Relaxed structures: amorphous SiO2/HfO2 with an oxide layer of 75% Sn and 25% Ta

Each slab has the added oxide between SiO2 below and HfO2 above. Learned potentials melted, quenched and relaxed it. DFT then relaxed only its middle, for up to 12 steps.

A slab (Hf24O113Si24Sn6Ta2), relaxed in r2SCAN:
169
Lattice="10.5 0 0 0 10.5 0 0 0 29" pbc="T T F"
O 7.487 4.775 5.045
O 4.785 4.361 5.154
O 6.222 2.207 5.317
O 2.153 3.563 5.514
O 9.976 4.324 5.478
O 9.567 6.902 5.51
Si 6.265 3.812 5.603
O 1.538 8.068 5.73
O 0.274 1.742 5.803
Si 8.825 5.439 5.807
O 9.984 9.557 5.899
O 6.051 10.086 5.877
O 8.296 1.01 5.97
Si 0.625 3.317 6.048
Si 3.409 4.463 6.037
O 2.889 5.972 6.059
O 4.306 8.141 6.134
Si 10.488 8.053 6.248
Si 6.728 1.001 6.301
Si 9.77 0.587 6.391
Si 2.859 7.511 6.498
Si 5.507 8.925 6.88
O 6.395 3.799 7.223
O 8.242 5.737 7.294
O 6.797 7.999 7.318
O 0.604 3.731 7.602
O 3.838 4.085 7.571
O 6.477 1.127 7.928
O 0.049 7.833 7.899
O 9.853 0.628 7.998
Si 7.15 6.618 8.111
O 2.609 7.785 8.082
Si 5.287 4.387 8.233
O 4.895 9.647 8.198
O 5.663 5.964 8.299
Si 1.269 7.252 8.838
Si 5.412 0.447 8.995
O 1.436 5.667 9.025
Si 1.006 4.101 9.126
O 4.128 1.334 9.435
Si 9.449 0.338 9.483
O 7.831 7.041 9.475
O 2.216 3.133 9.617
O 5.531 3.916 9.773
O 9.299 9.315 9.818
O 10.267 3.959 10.109
O 0.993 7.905 10.293
O 6.298 10.49 10.253
Si 2.936 1.912 10.386
O 9.407 1.374 10.596
O 1.808 0.737 10.702
Si 10.151 8.49 10.981
Si 7.656 7.061 11.077
Si 6.359 4.165 11.201
O 7.534 3.08 11.275
O 6.96 5.665 11.414
O 9.189 7.362 11.585
O 6.778 8.283 11.618
Sn 9.463 3.108 11.673
O 4.405 9.358 11.729
Si 6.001 9.704 11.666
O 3.429 2.365 11.838
O 0.101 9.643 11.995
Si 1.134 0.385 12.154
O 5.318 4.034 12.413
O 9.452 4.731 12.719
O 6.592 0.178 12.796
O 0.426 1.761 12.778
Si 4.109 3.196 13.072
Sn 3.416 8.826 13.343
O 2.168 10.361 13.292
O 2.91 6.96 13.467
O 3.019 4.267 13.637
O 4.631 2.145 14.171
Si 2.591 5.639 14.437
O 4.956 9.282 14.463
Sn 6.002 0.739 14.585
Sn 9.589 5.37 14.554
O 9.917 0.05 14.686
O 9.057 7.28 14.684
O 1.031 5.602 14.835
O 10.008 3.208 14.94
Ta 0.486 1.569 14.958
O 7.457 1.85 15.214
O 2.241 1.488 15.63
O 0.83 8.579 15.681
Hf 9.289 8.905 15.698
O 3.459 5.719 15.799
O 7.176 9.502 15.766
O 8.157 4.842 15.871
Ta 5.517 8.656 16.326
O 3.502 8.417 16.387
O 5.152 0.502 16.456
Hf 8.478 2.85 16.483
O 6.212 6.985 16.563
O 10.317 1.595 16.742
Si 1.931 8.354 16.783
Sn 3.605 1.623 17.147
O 4.06 3.511 17.506
O 6.839 3.492 17.721
Hf 3.437 5.421 17.739
O 1.688 6.967 17.657
Hf 7.284 5.571 17.801
O 9.046 6.77 17.844
O 9.332 9.371 17.769
O 1.702 9.479 17.979
O 9.22 4.168 18.098
O 1.638 4.449 18.098
O 8.415 1.389 18.173
O 5.566 9.107 18.198
Hf 0.145 0.458 18.436
O 2.054 1.516 18.461
Sn 0.09 5.657 18.493
O 5.336 5.513 18.566
Hf 6.627 0.519 18.696
O 4.844 1.492 18.829
Hf 5.454 3.432 19.39
O 3.451 6.899 19.412
O 7.152 7.155 19.422
Hf 8.894 8.247 19.491
Hf 8.646 2.943 19.688
Hf 1.725 3.119 19.671
Hf 5.225 7.812 19.746
Hf 1.956 8.295 19.685
O 10.467 1.913 19.789
O 0.164 7.146 19.846
O 7.315 9.699 20.042
O 6.907 1.942 20.067
O 3.549 4.062 20.063
O 7.238 4.476 20.073
O 0.124 9.667 20.081
O 0.136 4.406 20.161
O 3.662 9.321 20.156
O 1.875 3.174 21.744
O 5.377 3.171 21.742
O 8.872 3.173 21.741
O 1.879 8.424 21.748
O 5.373 8.422 21.741
O 8.874 8.422 21.744
O 8.874 0.449 21.938
O 1.875 0.452 21.94
O 5.373 0.45 21.941
O 1.875 5.702 21.938
O 5.375 5.699 21.936
O 8.875 5.701 21.938
Hf 0.124 4.589 22.226
Hf 3.625 4.587 22.224
Hf 7.124 4.587 22.225
Hf 0.124 9.839 22.229
Hf 3.623 9.837 22.23
Hf 7.122 9.838 22.226
Hf 1.874 1.925 23.328
Hf 5.374 1.925 23.329
Hf 8.873 1.925 23.326
Hf 1.876 7.173 23.33
Hf 5.375 7.174 23.326
Hf 8.875 7.174 23.329
O 0.121 3.221 23.699
O 3.626 3.22 23.7
O 7.124 3.221 23.702
O 0.123 8.47 23.704
O 3.628 8.469 23.706
O 7.122 8.471 23.701
O 0.124 0.78 23.753
O 3.622 0.778 23.755
O 7.125 0.779 23.751
O 0.126 6.028 23.753
O 3.626 6.026 23.751
O 7.125 6.028 23.75

A slab (Hf24O113Si24Sn6Ta2), relaxed in r2SCAN:
169
Lattice="10.5 0 0 0 10.5 0 0 0 30" pbc="T T F"
O 8.751 1.072 5.484
O 0.899 1.515 5.601
O 9.747 3.645 5.692
O 7.981 8.925 5.762
O 6.188 0.344 5.962
O 3.649 1.097 6.016
O 9.071 6.394 5.968
Si 9.928 2.061 6.072
Si 7.746 10.481 6.201
O 7.373 4.471 6.341
Si 8.949 4.845 6.473
Si 2.13 1.106 6.6
Si 8.864 7.868 6.643
O 10.311 8.581 6.722
Si 5.07 1.144 6.814
O 5.533 2.681 6.981
O 1.906 10.106 7.176
Si 6.373 3.944 7.491
O 9.815 1.931 7.701
O 2.064 2.247 7.733
O 8.029 0.079 7.807
O 5.334 5.141 7.832
Si 0.784 9.171 7.859
O 9.45 4.824 8.03
O 8.181 7.773 8.128
O 4.922 0.519 8.315
O 1.421 7.861 8.545
Si 9.256 0.728 8.64
O 7.304 3.575 8.785
O 10.433 10.126 8.871
O 3.167 4.187 8.981
Si 4.35 5.271 9.101
O 5.9 8.404 9.123
Si 2.384 2.801 9.196
O 3.718 6.763 9.18
Si 8.379 4.732 9.29
Si 7.37 7.751 9.453
Si 5.035 9.773 9.481
Si 2.616 7.825 9.7
O 7.604 6.133 9.807
O 3.513 9.219 9.778
O 0.967 3.128 9.94
O 8.715 1.355 9.985
O 3.224 1.828 10.136
O 8.06 8.876 10.418
O 9.061 3.954 10.505
O 5.111 4.746 10.53
O 5.875 10.243 10.904
O 1.898 7.383 11.092
Si 8.534 2.449 11.174
O 6.985 2.908 11.391
Si 0.566 3.539 11.48
Si 7.393 9.858 11.541
Si 3.102 2.016 11.741
Si 5.667 3.758 11.712
O 0.566 5.149 11.728
O 8.004 0.768 12.186
O 4.568 2.629 12.213
O 9.868 2.577 12.167
O 1.932 2.987 12.248
Si 0.912 6.664 12.195
O 3.15 0.527 12.306
O 10.053 7.567 12.385
O 7.604 8.866 12.829
O 7.906 6.23 12.922
O 5.984 4.479 13.123
Si 8.658 7.649 13.221
Sn 4.65 0.516 13.544
O 1.647 6.566 13.625
O 4.471 9.09 13.695
Si 6.73 5.671 13.867
O 9.949 10.275 14.133
O 5.656 6.809 14.163
Sn 8.369 0.94 14.263
O 6.337 0.721 14.52
O 8.822 7.707 14.835
O 3.448 1.353 14.863
O 8.077 2.793 14.93
Si 1.747 6.638 15.247
Ta 4.807 8.115 15.249
O 7.332 5.32 15.395
O 3.203 7.26 15.595
O 6.69 8.785 15.672
Sn 10.1 9.244 15.835
O 4.874 4.261 15.897
O 1.788 5.137 15.89
O 0.69 7.611 15.902
Sn 6.641 3.433 16.123
O 8.467 0.271 16.262
O 4.444 9.827 16.364
O 1.392 10.256 16.389
Ta 2.969 0.662 16.5
Hf 7.503 7.137 16.524
Hf 6.535 10.455 16.811
O 5.55 1.817 16.905
Sn 3.252 4.413 16.944
O 5.509 7.058 16.924
O 2.249 2.445 16.965
O 9.006 8.319 17.34
O 7.217 3.521 18.135
O 3.715 5.805 18.432
O 6.362 9.136 18.357
O 3.563 0.805 18.537
O 10.445 5.839 18.587
O 7.474 6.448 18.56
O 10.492 0.893 18.699
O 7.161 0.983 18.703
O 0.107 3.313 18.707
O 3.628 3.351 18.727
Hf 5.033 7.497 18.881
Hf 1.734 2.146 19.001
Hf 5.385 2.244 18.96
Hf 8.88 2.238 19.009
O 3.416 8.556 18.977
Sn 9.485 7.438 19.101
O 0.615 8.533 19.522
Hf 7.191 5.036 20.084
Hf 0.199 4.791 20.199
Hf 3.535 4.861 20.239
O 8.663 8.967 20.169
Hf 3.683 10.019 20.197
Hf 6.983 10.007 20.187
O 5.604 3.725 20.254
O 8.724 3.706 20.338
Hf 10.464 10.146 20.259
O 1.903 3.496 20.47
O 5.329 6.207 20.548
O 1.859 0.664 20.593
O 5.277 0.955 20.565
O 5.363 8.872 20.6
O 8.786 0.999 20.677
O 1.898 6.01 20.717
O 8.918 6.214 20.73
O 0.103 5.017 22.34
O 3.595 5.009 22.337
O 7.097 5.011 22.335
O 0.096 10.266 22.334
O 3.597 10.261 22.332
O 7.101 10.26 22.333
O 0.099 2.294 22.526
O 3.598 2.287 22.529
O 7.1 2.287 22.528
O 0.1 7.543 22.528
O 3.598 7.536 22.531
O 7.1 7.537 22.529
Hf 1.846 1.176 22.815
Hf 5.348 1.174 22.816
Hf 8.85 1.175 22.818
Hf 1.848 6.424 22.823
Hf 5.348 6.423 22.82
Hf 8.851 6.425 22.819
Hf 0.1 3.76 23.92
Hf 3.598 3.759 23.92
Hf 7.099 3.758 23.918
Hf 0.1 9.012 23.919
Hf 3.6 9.01 23.917
Hf 7.101 9.01 23.918
O 1.847 2.61 24.344
O 5.349 2.61 24.343
O 8.851 2.611 24.346
O 1.849 5.053 24.299
O 5.347 5.051 24.293
O 8.846 5.052 24.29
O 1.849 7.864 24.347
O 5.349 7.861 24.343
O 8.851 7.861 24.346
O 1.847 10.305 24.287
O 5.348 10.302 24.289
O 8.847 10.303 24.293

A slab (Hf24O113Si24Sn6Ta2), relaxed in r2SCAN:
169
Lattice="10.5 0 0 0 10.5 0 0 0 30" pbc="T T F"
O 8.5 3.417 5.156
O 6.526 1.433 5.675
Si 7.221 2.867 6.076
O 3.839 0.305 6.244
O 5.876 3.805 6.289
Si 9.366 3.855 6.546
Si 5.399 0.698 6.641
O 9.153 5.465 6.698
O 0.466 3.497 6.766
O 6.089 9.77 6.909
O 1.533 9.385 7.096
Si 2.679 0.043 7.392
O 8.234 2.994 7.428
O 3.312 3.668 7.389
O 7.688 7.738 7.486
O 1.906 1.447 7.624
Si 4.943 3.433 7.6
Si 1.785 3.06 7.691
O 5.182 1.82 7.831
Si 8.811 6.591 7.819
O 10.291 7.312 8.011
Si 6.584 8.789 8.076
Si 1.046 8.331 8.274
O 2.461 7.602 8.718
O 5.242 8.067 8.699
O 3.459 9.999 8.738
O 5.672 4.279 8.779
O 8.081 5.749 9.017
O 7.314 9.8 9.125
O 1.367 3.552 9.187
Si 3.756 8.474 9.27
O 0.505 9.265 9.488
Si 7.072 4.611 9.668
O 9.538 1.016 9.878
O 8.025 3.337 10.148
Si 10.082 10.08 10.494
Si 7.292 10.014 10.732
Si 8.605 1.992 10.844
Si 1.573 3.873 10.753
O 3.711 8.349 10.868
O 6.572 5.297 11.065
O 8.743 9.323 11.107
O 7.295 1.074 11.157
O 3.026 4.401 11.282
O 0.555 5.014 11.33
O 1.431 2.389 11.363
O 6.031 9.286 11.361
O 0.499 10.413 11.771
Si 4.556 9.122 12.011
O 9.551 2.082 12.213
Si 0.581 1.429 12.326
O 9.871 7.234 12.388
O 3.803 10.472 12.43
O 8.799 4.818 12.452
Si 7.224 5.149 12.549
Si 10.176 5.641 12.542
Si 3.293 4.028 12.846
O 3.956 2.583 12.948
O 6.577 3.795 13.162
O 4.764 8.231 13.338
O 7.112 6.497 13.463
O 1.863 3.824 13.623
Sn 8.475 7.948 13.561
O 7.623 9.684 13.586
O 1.452 1.194 13.685
O 4.118 5.15 13.66
Ta 3.362 1.069 13.993
O 5.627 1.31 14.135
O 0.208 5.564 14.102
Si 6.418 2.764 14.364
O 7.838 2.12 14.901
Si 0.977 4.355 14.855
Si 4.363 8.491 14.883
O 3.703 9.944 15.051
Sn 6.968 0.148 15.155
O 3.494 7.279 15.427
O 9.113 8.044 15.439
O 10.465 3.373 15.612
O 5.644 3.574 15.582
Sn 3.996 5.35 15.601
O 3.206 2.003 15.659
O 5.858 8.656 15.732
O 8.889 0.135 16.048
O 2.117 4.652 16.061
Hf 9.275 2.121 16.638
Si 9.316 9.12 16.633
O 6.191 1.023 16.787
O 5.024 6.032 17.118
Sn 6.61 7.407 17.158
Sn 2.403 2.715 17.294
O 7.764 3.296 17.282
O 7.884 5.975 17.328
O 0.26 9.252 17.292
O 0.727 1.552 17.375
Ta 5.99 2.814 17.447
O 7.979 8.906 17.637
O 4.198 3.711 17.672
O 8.994 1.46 18.634
Sn 0.807 0.023 18.812
O 2.964 1.456 18.831
O 1.982 3.797 18.959
O 5.862 1.576 19.093
O 6.208 4.14 19.125
O 2.549 6.387 19.137
O 6.08 6.792 19.052
O 9.612 4.088 19.219
Hf 8.03 5.436 19.242
Hf 4.408 5.47 19.207
O 9.789 6.649 19.162
O 2.537 9.446 19.224
O 5.94 9.444 19.238
Hf 7.757 0.007 19.427
Hf 4.279 0.109 19.632
Hf 0.794 5.359 19.632
O 9.609 9.666 19.587
O 0.744 1.462 20.346
Hf 2.497 2.625 20.631
Hf 9.473 2.602 20.578
Hf 6.063 2.792 20.742
Hf 2.531 7.907 20.703
Hf 6.079 7.956 20.736
Hf 9.662 7.979 20.741
O 4.205 4.028 20.84
O 4.374 6.749 20.832
O 7.847 6.787 20.787
O 7.747 1.469 20.868
O 4.236 1.474 21.078
O 7.799 3.994 21.127
O 0.875 6.692 21.111
O 7.731 9.282 21.143
O 0.826 3.937 21.19
O 0.892 9.157 21.222
O 4.266 9.247 21.177
O 2.546 2.836 22.821
O 6.043 2.839 22.824
O 9.549 2.843 22.819
O 2.547 8.087 22.812
O 6.047 8.091 22.816
O 9.547 8.093 22.82
O 2.549 0.114 23.014
O 6.049 0.119 23.009
O 9.549 0.119 23.006
O 2.547 5.362 23.008
O 6.048 5.366 23.011
O 9.546 5.37 23.017
Hf 4.297 4.247 23.302
Hf 0.794 4.251 23.303
Hf 7.798 4.253 23.305
Hf 0.797 9.501 23.298
Hf 4.299 9.501 23.299
Hf 7.798 9.502 23.299
Hf 2.548 1.585 24.405
Hf 6.048 1.584 24.404
Hf 9.549 1.586 24.401
Hf 2.548 6.835 24.396
Hf 6.048 6.838 24.399
Hf 9.548 6.84 24.405
O 0.796 0.436 24.827
O 4.301 0.438 24.826
O 7.799 0.436 24.827
O 0.794 2.878 24.777
O 4.293 2.88 24.781
O 7.8 2.878 24.775
O 0.8 5.689 24.828
O 4.298 5.688 24.822
O 7.795 5.69 24.833
O 0.8 8.13 24.771
O 4.297 8.13 24.77
O 7.797 8.132 24.773

A slab (Hf24O113Si24Sn6Ta2), relaxed in r2SCAN:
169
Lattice="10.5 0 0 0 10.5 0 0 0 29" pbc="T T F"
O 8.848 3.365 5.25
O 1.021 2.878 5.27
O 9.662 0.844 5.4
O 3.728 3.622 5.435
O 8.934 8.699 5.397
O 1.872 5.429 5.456
O 8.555 5.945 5.479
O 5.6 1.878 5.738
O 6.349 4.383 5.731
Si 10.038 2.383 5.79
Si 2.183 3.877 5.865
Si 7.954 4.515 5.996
O 3.03 7.819 6.084
Si 8.817 10.15 6.132
Si 5.149 3.364 6.183
Si 9.135 7.288 6.199
O 7.244 10.468 6.249
O 4.617 9.996 6.252
Si 1.817 6.752 6.412
O 0.26 7.228 6.376
Si 5.798 0.552 6.628
Si 4.233 8.568 6.919
O 5.679 7.827 7.114
O 10.024 2.492 7.417
O 2.139 3.711 7.486
O 8.171 4.303 7.611
O 8.223 7.359 7.557
O 9.385 9.998 7.633
O 4.959 3.397 7.811
O 2.187 6.271 7.923
O 5.723 0.973 8.21
Si 6.803 7.678 8.283
Si 9.48 3.697 8.359
O 3.749 8.803 8.433
O 1.15 9.013 8.43
O 0.044 4.913 8.462
Si 1.66 4.864 8.518
Si 10.202 9.527 8.914
Si 5.346 2.364 9.02
O 2.708 0.471 9.139
O 6.404 6.354 9.104
Si 2.498 9.386 9.173
O 6.856 8.932 9.325
O 10.461 0.48 9.563
O 9.38 2.923 9.783
O 4.066 2.394 10.018
O 6.513 2.77 10.074
O 1.951 4.971 10.115
O 9.673 8.683 10.219
Si 2.825 1.468 10.395
Si 10.417 1.824 10.393
O 1.466 2.319 10.428
Si 6.218 6.119 10.672
O 2.5 8.838 10.683
Si 6.507 9.024 10.926
O 4.687 5.643 10.95
O 5.038 9.655 11.143
O 7.237 5.003 11.213
O 6.488 7.496 11.477
Si 6.777 3.467 11.55
Si 1.456 4.914 11.67
Si 3.53 9.547 11.723
O 3.022 0.602 11.775
O 7.553 9.868 11.836
O 9.933 1.225 11.853
O 0.215 3.912 11.862
Sn 9.499 9.557 12.007
Si 4.33 4.857 12.329
O 7.866 2.768 12.442
O 5.372 3.628 12.43
O 2.803 4.369 12.438
O 0.99 6.318 12.407
O 3.417 8.526 12.96
Sn 9.706 2.892 13.154
O 8.916 7.899 13.262
O 4.537 5.987 13.511
O 0.157 9.73 13.572
Si 4.267 7.512 13.901
Sn 10.268 6.527 13.952
O 5.612 8.445 14.103
O 1.214 1.796 14.295
O 9.57 4.716 14.253
O 4.198 0.665 14.546
Sn 7.505 8.583 14.71
O 9.307 2.021 14.839
Hf 10.499 0.328 15.2
O 3.549 7.685 15.345
Hf 2.81 1.698 15.434
O 8.415 10.197 15.352
O 7.337 3.795 15.509
O 0.907 7.046 15.527
O 8.018 6.989 15.676
Hf 4.367 9.639 15.772
O 1.959 10.272 15.858
Sn 9.225 3.683 16.092
O 3.744 3.315 16.264
O 0.721 3.946 16.273
O 6.206 9.372 16.465
Hf 5.816 3.61 16.611
Ta 2.124 7.131 16.988
O 6.246 1.668 17.114
O 3.898 0.704 17.174
O 6.012 5.549 17.281
O 3.386 5.703 17.267
O 10.219 10.384 17.276
Hf 7.698 0.264 17.364
O 8.915 2.072 17.395
O 8.867 5.232 17.454
O 3.45 8.701 17.531
O 1.615 1.828 17.611
Hf 7.624 6.796 17.61
Sn 2.121 3.922 17.694
O 8.34 8.778 17.794
Hf 2.038 10.368 17.972
O 1.136 5.911 18.108
O 1.024 8.398 18.112
O 5.659 3.505 18.672
Hf 4.965 1.538 18.808
Hf 4.73 5.462 18.941
Ta 9.879 9.079 18.941
Hf 10.186 1.855 18.969
O 6.138 7.26 19.042
O 6.122 10.43 18.969
Hf 10.009 5.144 19.11
Hf 4.851 8.763 19.104
O 0.753 3.57 19.182
O 3.342 3.877 19.337
O 8.709 0.203 19.375
O 9.126 7.129 19.371
O 0.708 0.056 19.529
O 3.505 0.064 19.506
O 3.576 7.126 19.533
O 8.813 3.562 19.559
O 4.661 1.881 21.119
O 9.909 1.878 21.1
O 4.659 5.379 21.118
O 9.909 5.373 21.103
O 4.662 8.875 21.118
O 9.909 8.878 21.101
O 2.133 1.877 21.306
O 7.38 1.874 21.303
O 2.135 5.373 21.309
O 7.38 5.375 21.297
O 2.136 8.878 21.308
O 7.381 8.874 21.294
Hf 3.25 0.127 21.601
Hf 8.498 0.124 21.58
Hf 3.251 3.625 21.605
Hf 8.498 3.625 21.581
Hf 3.252 7.126 21.602
Hf 8.499 7.124 21.581
Hf 0.657 1.874 22.689
Hf 5.916 1.873 22.701
Hf 0.661 5.372 22.691
Hf 5.917 5.374 22.698
Hf 0.66 8.875 22.689
Hf 5.918 8.872 22.696
O 1.806 0.125 23.122
O 4.621 0.127 23.073
O 7.064 0.119 23.114
O 9.865 0.13 23.055
O 1.808 3.622 23.126
O 4.622 3.629 23.078
O 7.065 3.626 23.114
O 9.866 3.624 23.056
O 1.807 7.125 23.118
O 4.621 7.126 23.078
O 7.065 7.125 23.112
O 9.867 7.125 23.056

A slab (Hf24O113Si24Sn6Ta2), relaxed in r2SCAN:
169
Lattice="10.5 0 0 0 10.5 0 0 0 30" pbc="T T F"
O 0.058 4.29 5.376
O 0.013 8.662 5.368
O 8.322 10.027 5.447
O 9.067 2.102 5.484
O 1.52 6.485 5.619
O 8.272 7.332 5.642
O 2.605 4.09 5.741
O 2.578 8.879 5.708
O 6.614 1.457 5.766
O 8.034 4.657 5.838
Si 9.26 3.594 6.045
Si 9.034 8.709 6.018
Si 8.101 0.973 6.121
Si 1.323 4.971 6.116
Si 1.286 8.006 6.096
O 4.821 10.1 6.131
O 4.25 2.17 6.225
O 4.728 7.453 6.262
Si 5.319 1.043 6.621
O 4.949 4.838 6.564
Si 8.076 6.075 6.645
Si 3.943 8.838 6.558
Si 3.852 3.66 6.653
Si 5.199 6.271 7.268
O 6.773 6.34 7.529
O 9.126 8.83 7.642
O 8.233 0.871 7.744
O 9.481 3.463 7.662
O 1.112 4.947 7.744
O 9.29 6.03 7.727
O 1.049 8.034 7.709
O 3.565 8.89 8.137
O 5.707 0.946 8.211
O 3.523 3.583 8.213
Si 10.117 4.784 8.366
Si 10.39 8.672 8.645
O 4.507 6.543 8.715
O 0.357 10.171 8.885
Si 7.152 0.854 8.963
O 1.491 1.993 8.99
O 3.541 0.829 9.282
Si 3.019 2.406 9.307
Si 3.767 9.74 9.523
O 7.717 9.99 9.71
Si 0.679 0.888 9.874
O 9.683 7.967 9.88
O 10.439 4.997 9.961
O 7.016 2.011 10.058
O 2.488 5.917 10.128
Si 3.745 6.896 10.108
O 5.183 9.67 10.263
O 3.017 8.426 10.406
O 9.808 1.424 10.545
Si 8.436 8.827 10.547
O 3.092 2.959 10.832
Si 1.104 5.649 10.948
O 1.622 0.089 10.974
O 6.282 4.634 11.24
O 7.327 7.861 11.163
O 4.841 6.861 11.412
O 0.689 7.011 11.709
O 9.414 9.459 11.728
Sn 6.853 2.848 11.802
Sn 1.028 8.91 11.773
Sn 5.821 8.891 11.939
Si 9.799 2.005 12.099
O 1.541 4.678 12.134
O 0.844 2.304 12.248
Si 2.174 3.195 12.203
O 8.741 3.21 12.19
Si 5.673 5.643 12.341
O 7.116 10.295 12.646
O 4.522 4.982 13.205
Si 8.631 10.027 13.173
O 9.397 0.941 13.264
O 6.832 6.224 13.347
O 5.818 2.298 13.355
O 4.641 9.426 13.37
O 2.895 2.8 13.541
O 1.093 9.258 13.632
O 8.862 8.784 14.111
Sn 4.441 3.467 14.494
Sn 5.435 0.156 14.744
Ta 8.017 6.079 14.959
O 9.792 6.656 15.149
Ta 0.2 8.39 15.096
O 7.185 0.165 15.548
O 4.569 1.806 15.556
O 8.264 4.405 15.636
O 1.821 7.815 15.772
O 4.081 4.726 15.944
O 7.102 6.856 16.279
O 10.246 9.68 16.269
O 4.505 9.821 16.276
O 9.053 1.657 16.629
O 2.202 0.24 16.862
O 0.657 3.033 16.926
O 4.283 7.157 17.201
Hf 2.895 8.686 17.243
Hf 0.38 0.939 17.256
Si 4.136 5.545 17.321
Hf 9.204 3.57 17.405
Hf 7.57 0.396 17.529
Sn 4.085 0.977 17.49
O 6.007 1.635 17.985
O 6.848 9.071 18.048
O 3.345 2.601 18.201
O 5.409 5.097 18.255
Hf 6.766 7.144 18.33
O 7.87 4.91 18.407
O 2.876 5.309 18.354
O 1.338 8.409 18.461
Hf 1.733 3.59 18.712
O 9.362 10.327 18.652
O 3.846 9.869 18.788
O 8.324 2.289 18.895
O 10.326 4.438 18.971
O 0.747 1.754 19.094
Hf 6.517 3.465 19.163
O 8.587 7.281 19.241
Hf 10.321 8.525 19.664
O 5.369 7.219 19.852
Hf 9.657 1.156 20.212
Hf 9.137 5.538 20.294
Hf 3.921 5.456 20.356
Hf 4.822 9.173 20.4
O 5.149 3.66 20.522
O 6.144 0.032 20.564
O 2.301 4.014 20.643
O 7.629 4.035 20.832
O 0.131 6.976 20.8
O 0.396 10.099 20.758
O 2.81 6.742 21.213
O 8.333 1.292 21.696
O 0.345 1.843 21.842
O 3.401 9.647 21.815
O 10.376 4.813 21.938
O 8.301 6.13 22.09
O 8.473 8.961 22.146
O 4.884 5.344 22.207
O 5.789 8.719 22.288
Hf 1.677 0.168 22.488
Hf 1.392 3.513 22.452
Hf 6.376 3.826 22.473
Hf 6.818 0.064 22.555
O 5.681 1.904 22.628
Hf 1.284 6.775 22.709
O 0.826 8.744 22.824
O 2.704 2.064 22.979
Hf 6.955 7.248 23.235
Hf 9.375 1.749 23.398
O 8.009 3.244 23.52
O 2.32 4.97 23.458
Hf 9.164 5.057 23.615
Hf 4.163 8.884 23.691
O 6.886 5.32 23.922
O 2.867 7.298 23.917
Hf 9.548 9.028 23.857
O 0.196 0.3 24.008
O 10.472 3.438 24.041
Hf 4.174 5.557 24.021
O 8.198 0.206 24.064
Hf 4.29 1.655 24.061
O 10.247 6.717 24.101
O 2.969 10.447 24.221
O 5.482 10.465 24.181
O 4.621 3.605 24.536
O 5.252 7.27 24.454
O 8.014 8.006 24.628
